Relaxed point defects in ZrAl4 (Cmmm)

Each is one defect in a periodic cell, named by the atoms that it adds and removes. Nearby atoms may have rearranged, and its site needn't be the most stable one. Unless it was free, the lattice is the bulk crystal's, which may come from another functional.

One interstitial H atom (Al16HZr4), relaxed in r2SCAN with the lattice free:
21
Lattice="4.0563 0.35 4.051 -4.0118 0.1033 4.0186 9.7532 -10.5628 -0.5414" pbc="T T T"
Al 2.015 -2.029 0.165
Al 4.203 -4.086 0.3
Al 7.526 -6.312 1.264
Zr 9.665 -8.418 1.351
Al 11.737 -10.375 1.487
Al 2.209 -4.03 2.203
Al 6.122 -3.927 2.194
Zr 0.004 -1.922 2.179
Al 5.546 -6.271 3.295
Al 9.575 -6.124 3.311
Al 7.652 -8.254 3.361
Al 9.729 -10.314 3.497
Al 13.77 -10.201 3.518
Al 4.21 -3.864 4.201
Al 2.084 -1.827 4.158
Al 7.544 -6.102 5.304
Zr 9.686 -8.191 5.388
Al 11.762 -10.14 5.529
Zr 0.072 -1.683 6.165
H 3.837 -3.477 6.624
Al 7.668 -8.023 7.401
